Relaxed structures from a DFT study of a recoiling Si atom in SiO2; α-quartz structure, bonded to 4 O, 180-atom cell at 0 K, 36° from pointing at a bonded neighbour, on a line that passes 0.7 Å from the O atom 3.4 Å ahead

They can include metastable forms, forms that only their symmetry keeps from distorting, and reference structures, such as a clean host or a free molecule. Many lattices were held, and may come from another functional. Learned potentials proposed many of the starting structures, and made any amorphous part.

A supercell after a recoil (120 O and 60 Si atoms), relaxed in r2SCAN:
180
Lattice="2.4538 -12.7503 5.4025 12.269 4.2501 -5.4025 -4.9076 8.5002 10.8049" pbc="T T T"
O 10.861 4.952 -2.998
O 8.723 3.552 -2.506
Si 7.406 -0.063 -1.916
Si 12.112 0.128 -1.95
Si 9.827 4.514 -1.837
O 11.267 1.375 -1.353
O 5.391 2.772 -1.236
O 9.095 5.837 -1.231
O 6.231 0.48 -0.969
O 8.536 -0.599 -0.906
O 3.269 -0.394 -0.668
O 10.588 3.81 -0.614
Si 3.854 -1.767 -0.066
Si 6.09 1.869 -0.11
Si 11.133 2.378 -0.091
Si 9.029 6.992 -0.112
Si 11.185 -6.162 0.007
Si 8.764 -1.9 -0.008
O 7.607 2.341 0.322
O 12.687 -5.993 0.547
O 10.258 -1.645 0.55
O 2.951 2.693 0.553
O 0.398 -1.531 0.73
O 5.239 -1.477 0.694
O 7.598 6.717 0.673
O 7.743 -5.689 0.958
O 2.832 -2.43 1.01
O 10.101 1.757 0.982
O 12.639 -2.565 1.059
O 7.728 -2.108 1.223
O 5.249 1.769 1.241
O 10.236 -6.463 1.319
Si 8.614 2.066 1.562
Si 11.196 -2.245 1.692
Si 1.442 -2.173 1.798
Si 8.765 -6.452 1.934
Si 6.244 -1.929 1.856
Si 3.785 2.185 1.926
O 10.44 -3.619 2.204
O 0.901 -3.603 2.334
O 3.204 0.651 2.288
O 8.252 -7.851 2.421
O 5.744 -3.366 2.45
O 8.183 0.765 2.42
O 8.696 3.358 2.538
O 8.265 9.397 2.471
O 6.225 7.887 2.748
O 3.778 -5.187 2.768
O 11.349 -1.233 2.941
O 1.585 -1.203 3.075
O 6.247 -0.861 3.07
O 3.665 3.167 3.102
Si 9.628 4.316 3.436
O 4.177 6.355 3.408
Si 2.41 -8.366 3.539
Si 4.703 -4.068 3.459
Si 7.315 -8.545 3.628
O 8.962 -5.501 3.581
Si 2.458 0.082 3.577
Si 7.19 0.347 3.64
Si 7.288 8.789 3.594
Si 9.887 -3.996 3.65
O 1.436 -7.187 4.078
O 8.695 5.445 4.108
O 6.177 -7.389 4.181
O 3.773 -3.024 4.249
O 8.858 -2.931 4.249
O 6.394 1.599 4.215
O 1.429 1.118 4.279
O 6.371 9.889 4.326
O 5.633 -4.818 4.58
O 11.136 -4.325 4.602
O 8.107 7.92 4.647
O 0.638 -4.775 4.716
O 0.812 3.675 4.681
O 3.361 -8.817 4.773
O 3.478 -0.474 4.75
O 8.119 -0.396 4.796
O 8.445 -7.837 4.864
O 3.121 8.003 4.943
Si 3.925 6.527 5.059
Si 8.788 -6.374 5.185
Si 5.913 -6.243 5.223
O 5.716 4.225 5.157
Si 1.268 -6.141 5.281
Si 1.428 2.333 5.342
Si 8.648 6.533 5.292
Si 3.938 -10.223 5.373
Si 3.769 -1.903 5.422
Si 8.753 -1.739 5.376
Si 6.217 2.777 5.404
Si 6.299 11.01 5.501
O 2.867 5.655 5.918
O 0.476 6.756 5.876
O 5.265 6.875 5.856
O 2.696 -5.782 5.971
O 0.28 -1.576 6.026
O 10.211 -1.514 6.013
O 2.852 2.632 5.994
O 7.405 -5.783 6.119
O 7.756 2.758 6.059
O 5.223 -1.969 6.18
O -2.01 2.859 6.269
O 2.933 -10.747 6.538
O 5.085 -6.561 6.534
O 7.804 -2.418 6.532
O 7.714 6.09 6.53
O 2.718 -2.31 6.573
O 10.131 1.784 6.58
O 0.423 1.886 6.559
O 5.353 1.911 6.552
O 5.247 10.531 6.632
Si 1.603 6.12 6.857
Si 1.455 -10.638 7.128
Si 3.88 2.13 7.123
Si 6.209 6.327 7.065
Si 3.618 -6.31 7.175
Si 6.379 -2.24 7.231
Si 1.261 -2.033 7.217
Si 8.665 2.127 7.196
Si 3.772 10.834 7.233
Si -0.959 2.166 7.317
O 3.329 0.717 7.732
O 1.011 4.862 7.688
O 3.147 -7.666 7.844
Si 7.222 -5.308 7.799
O 0.728 -3.43 7.84
O 8.035 0.75 7.818
O 6.126 -3.898 7.89
O -1.558 0.777 7.857
O 5.632 5.091 7.908
O 2.005 7.24 7.934
O 3.178 9.542 7.946
O 6.242 7.556 8.149
O 1.35 -9.51 8.29
O 3.791 -5.138 8.295
O 1.36 -0.889 8.369
O 3.863 3.178 8.376
O 8.858 3.16 8.438
O 6.408 -1.219 8.463
O -0.825 3.223 8.533
Si 2.383 0.24 8.943
Si 2.299 -8.414 8.996
Si -0.115 -4.213 8.972
Si 7.223 0.098 9.042
Si 4.782 4.324 9.026
Si 0.116 4.459 8.988
Si 4.769 -4.168 9.101
O 4.067 -2.784 9.438
O -0.794 5.689 9.513
O -1.207 -3.245 9.647
O 1.329 -7.328 9.694
O 6.173 1.118 9.743
O 1.626 1.485 9.652
O 3.79 5.297 9.847
O -1.817 -0.715 9.986
O 0.949 -4.752 10.07
O 3.308 -0.376 10.119
O 5.822 3.702 10.109
O 8.247 -0.377 10.2
O 1.046 3.974 10.234
Si -1.229 -2.024 10.721
Si 3.836 -1.76 10.724
Si 1.404 -6.131 10.777
Si 1.471 2.547 10.864
O 0.278 -1.731 11.215
O -2.129 2.549 11.263
O 5.271 -1.499 11.397
O 2.774 -2.363 11.77
O 0.363 1.976 11.882
O 0.422 -6.463 12.016
Si 1.31 -2.03 12.436
Si -1.136 2.125 12.459
Si -1.053 -6.215 12.614
O -1.601 0.732 13.13
O 0.885 -3.406 13.189
O 1.289 -0.738 13.382
O -1.064 -5.089 13.756
Si -0.068 -3.963 14.37
O -1.006 -2.801 14.966

A supercell after a recoil (120 O and 60 Si atoms), relaxed in r2SCAN:
180
Lattice="2.4538 -12.7503 5.4025 12.269 4.2501 -5.4025 -4.9076 8.5002 10.8049" pbc="T T T"
O 10.887 4.87 -3.052
O 11.502 -0.653 -2.679
O 8.832 3.315 -2.506
Si 7.326 -0.162 -1.866
Si 9.839 4.414 -1.898
Si 12.305 0.365 -1.741
O 9.042 5.739 -1.411
O 8.435 -1.166 -1.275
O 5.482 2.731 -1.311
O 11.228 1.389 -1.126
O 9.055 -3.541 -0.561
O 6.655 0.564 -0.615
O 10.598 3.871 -0.58
Si 9.006 6.888 -0.278
Si 6.253 2.036 -0.098
Si 11.315 -6.338 0.015
Si 8.809 -2.054 0.002
Si 11.107 2.475 0.056
O 5.304 -1.739 0.478
O 7.639 2.681 0.492
O 7.607 6.654 0.531
O 12.74 -5.928 0.648
O 10.192 -1.422 0.574
O 2.941 2.939 0.642
O 7.756 -5.685 0.892
O 2.86 -2.483 1.028
O 12.576 -2.507 1.027
O 10.079 1.861 1.121
O 10.228 -6.494 1.22
O 7.742 -2.165 1.21
O 5.276 1.855 1.18
Si 11.154 -2.114 1.665
Si 1.493 -1.945 1.699
Si 8.585 2.084 1.666
Si 6.223 -2.075 1.753
Si 4.068 2.719 1.805
Si 8.764 -6.476 1.872
O 10.397 -3.498 2.125
O 8.071 0.664 2.239
O 8.148 -7.869 2.3
O 1.806 -0.461 2.313
O 4.73 4.161 2.305
O 7.721 9.076 2.348
O 5.773 -3.479 2.432
O 3.679 -5.125 2.642
O 1.111 -3.003 2.851
O 11.33 -1.119 2.912
O 6.108 -0.92 2.896
O 3.399 1.734 2.922
O 8.65 3.124 2.897
O 6.218 6.618 3.187
O 9.015 -5.541 3.382
Si 4.627 -4.075 3.42
Si 2.433 0.526 3.448
Si 2.388 -8.352 3.539
Si 9.885 -4.041 3.536
Si 7.149 0.18 3.479
Si 9.634 4.22 3.54
Si 5.322 5.173 3.485
Si 7.023 8.096 3.511
Si 7.308 -8.535 3.613
O 3.744 -2.876 4.036
O 1.466 -7.152 4.12
O 6.371 1.462 4.086
O 6.171 -7.402 4.205
O 8.855 -3.048 4.245
O 1.208 1.277 4.208
O 8.642 5.276 4.204
O 3.966 5.715 4.185
O 11.172 -4.424 4.421
O 6.117 9.128 4.39
O 6.074 4.129 4.509
O 8.28 7.772 4.472
O 5.326 -4.872 4.625
O 8.088 -0.521 4.613
O 3.218 -0.366 4.558
O 3.318 -8.942 4.716
O 8.527 -7.878 4.718
O 0.803 -4.686 4.841
O 3.203 8.156 4.798
O 0.681 3.79 4.872
Si 8.747 -6.379 5.063
Si 3.664 -1.774 5.216
Si 6.367 2.665 5.176
Si 6.002 -6.188 5.253
Si 8.597 -1.866 5.348
Si 8.697 6.453 5.287
Si 6.251 10.482 5.302
Si 3.967 -10.253 5.402
Si 1.343 -6.12 5.352
Si 1.246 2.372 5.404
Si 3.751 6.756 5.403
O 7.489 -5.636 5.699
O 5.103 -1.575 5.919
O 2.74 2.635 5.933
O 7.8 2.697 5.932
O 0.132 6.686 6.039
O 7.701 10.807 5.96
O 2.763 -5.899 6.073
O 9.969 -1.577 6.14
O -2.01 2.681 6.097
O 0.227 -1.482 6.205
O 5.164 6.958 6.157
O 5.276 2.252 6.3
O 7.512 -2.43 6.393
O 2.666 -2.302 6.379
O 2.687 6.108 6.421
O 7.667 6.117 6.489
O 5.22 10.326 6.537
O 3.002 -10.737 6.617
O 5.209 -6.606 6.596
O 0.373 1.773 6.627
O 10.147 1.799 6.605
Si 3.849 2.291 7.045
Si 6.077 -2.146 7.072
Si 1.243 6.269 7.117
Si 1.507 -10.667 7.197
Si 1.334 -2.019 7.249
Si 8.67 2.134 7.181
Si 6.295 6.547 7.235
Si 3.779 10.63 7.195
Si 3.754 -6.389 7.254
Si 10.919 -2.273 7.268
Si -1.082 2.028 7.263
O 5.564 -3.525 7.738
O -1.723 0.646 7.782
O 8.027 0.8 7.834
O 3.502 0.891 7.797
O 0.888 4.848 7.806
O 3.257 -7.786 7.897
O 3.178 9.319 7.911
O 0.845 -3.391 7.974
O 3.888 3.471 8.148
O 6.197 -1.039 8.238
O 5.79 5.325 8.151
O 1.28 7.466 8.199
O 1.575 -0.848 8.34
O 8.778 3.26 8.335
O 1.412 -9.591 8.404
O 3.782 -5.289 8.443
O -0.957 3.071 8.484
Si 2.272 -8.378 9.034
Si -0.142 -4.148 9.022
Si 4.698 -4.076 8.993
Si 7.301 -0.111 8.961
Si 2.543 0.284 8.967
Si -0.052 4.306 9.005
Si 4.961 4.272 9.044
O -1.052 5.479 9.473
O 1.249 -7.25 9.565
O -1.248 -3.125 9.599
O 3.765 -2.896 9.573
O 1.683 1.478 9.645
O 8.39 -1.016 9.73
O 6.012 3.265 9.73
O -1.682 -0.613 10.099
O 6.512 0.753 10.063
O -1.59 7.98 10.103
O 3.415 -0.365 10.159
O 0.675 -4.78 10.267
O 0.889 3.876 10.255
Si -1.075 6.567 10.667
Si 1.114 -6.233 10.824
Si -1.187 -1.995 10.763
Si 3.776 -1.813 10.787
Si 1.466 2.499 10.883
O -2.066 2.407 11.205
O 0.319 -1.772 11.258
O 5.254 -1.657 11.408
O 0.072 -6.83 11.926
O 2.759 -2.316 11.927
O 0.409 1.901 11.942
Si 1.271 -2.092 12.539
Si -1.104 2.097 12.461
O 0.765 -3.51 13.177
O -1.579 0.739 13.177
O 1.198 -0.839 13.53
O -1.063 -5.383 13.813
Si -0.115 -4.159 14.368
O -0.923 -2.961 15.118
